Relaxed crystal structures

TaV2In (P4/mmm), relaxed in r2SCAN:
{"group": "P4/mmm", "cell": {"a": 3.28, "c": 6.368}, "sites": [["Ta", "1a", 0, 0, 0], ["V", "2h", 0.5, 0.5, 0.2234], ["In", "1b", 0, 0, 0.5]]}

TaV2In (Fm-3m), relaxed in r2SCAN:
{"group": "Fm-3m", "cell": {"a": 6.46}, "sites": [["In", "4a", 0, 0, 0], ["Ta", "4b", 0.5, 0.5, 0.5], ["V", "8c", 0.25, 0.25, 0.25]]}

TaV2In (P42/mmc), relaxed in r2SCAN:
{"group": "P4_2/mmc", "cell": {"a": 5.125, "c": 5.246}, "sites": [["Ta", "2e", 0, 0, 0.25], ["In", "2c", 0, 0.5, 0], ["V", "4k", 0.2406, 0.5, 0.5]]}

TaV2In (P4/mmm), relaxed in r2SCAN:
{"group": "P4/mmm", "cell": {"a": 3.22, "c": 13.304}, "sites": [["V", "1c", 0.5, 0.5, 0], ["Ta", "2g", 0, 0, 0.118], ["V", "2h", 0.5, 0.5, 0.2286], ["In", "2g", 0, 0, 0.3642], ["V", "1d", 0.5, 0.5, 0.5]]}

TaV2In (Cmcm), relaxed in r2SCAN:
{"group": "Cmcm", "cell": {"a": 6.35, "b": 9.342, "c": 4.572}, "sites": [["Ta", "4c", 0, 0.132, 0.25], ["In", "4c", 0, 0.6324, 0.25], ["V", "8g", 0.2667, 0.3865, 0.25]]}

TaV2In (P63/mmc), relaxed in r2SCAN:
{"group": "P6_3/mmc", "cell": {"a": 4.501, "c": 8.099}, "sites": [["Ta", "2a", 0, 0, 0], ["In", "2c", "1/3", "2/3", 0.25], ["V", "4f", "1/3", "2/3", 0.5845]]}

TaV2In (Cmmm), relaxed in r2SCAN:
{"group": "Cmmm", "cell": {"a": 13.896, "b": 4.566, "c": 6.404}, "sites": [["In", "2a", 0, 0, 0], ["Ta", "4g", 0.3363, 0, 0], ["Ta", "2d", 0, 0, 0.5], ["In", "4h", 0.3363, 0, 0.5], ["V", "4l", 0, 0.5, 0.2541], ["V", "8o", 0.1709, 0, 0.2335]]}

TaV2In (Pm-3m), relaxed in r2SCAN:
{"group": "Pm-3m", "cell": {"a": 6.5}, "sites": [["Ta", "1a", 0, 0, 0], ["Ta", "3d", 0.5, 0, 0], ["In", "3c", 0, 0.5, 0.5], ["In", "1b", 0.5, 0.5, 0.5], ["V", "8g", 0.2356, 0.2356, 0.2356]]}

TaV2In (P4/mmm), relaxed in r2SCAN:
{"group": "P4/mmm", "cell": {"a": 4.465, "c": 3.395}, "sites": [["Ta", "1a", 0, 0, 0], ["In", "1c", 0.5, 0.5, 0], ["V", "2e", 0, 0.5, 0.5]]}

TaV2In (F-43m), relaxed in r2SCAN:
{"group": "F-43m", "cell": {"a": 6.461}, "sites": [["In", "4a", 0, 0, 0], ["V", "4b", 0.5, 0.5, 0.5], ["V", "4c", 0.25, 0.25, 0.25], ["Ta", "4d", 0.75, 0.75, 0.75]]}

TaV2In (R-3m), relaxed in r2SCAN:
{"group": "R-3m", "cell": {"a": 4.572, "c": 22.616}, "sites": [["V", "3a", 0, 0, 0], ["Ta", "6c", 0, 0, 0.1233], ["V", "6c", 0, 0, 0.243], ["In", "6c", 0, 0, 0.377], ["V", "3b", 0, 0, 0.5]]}
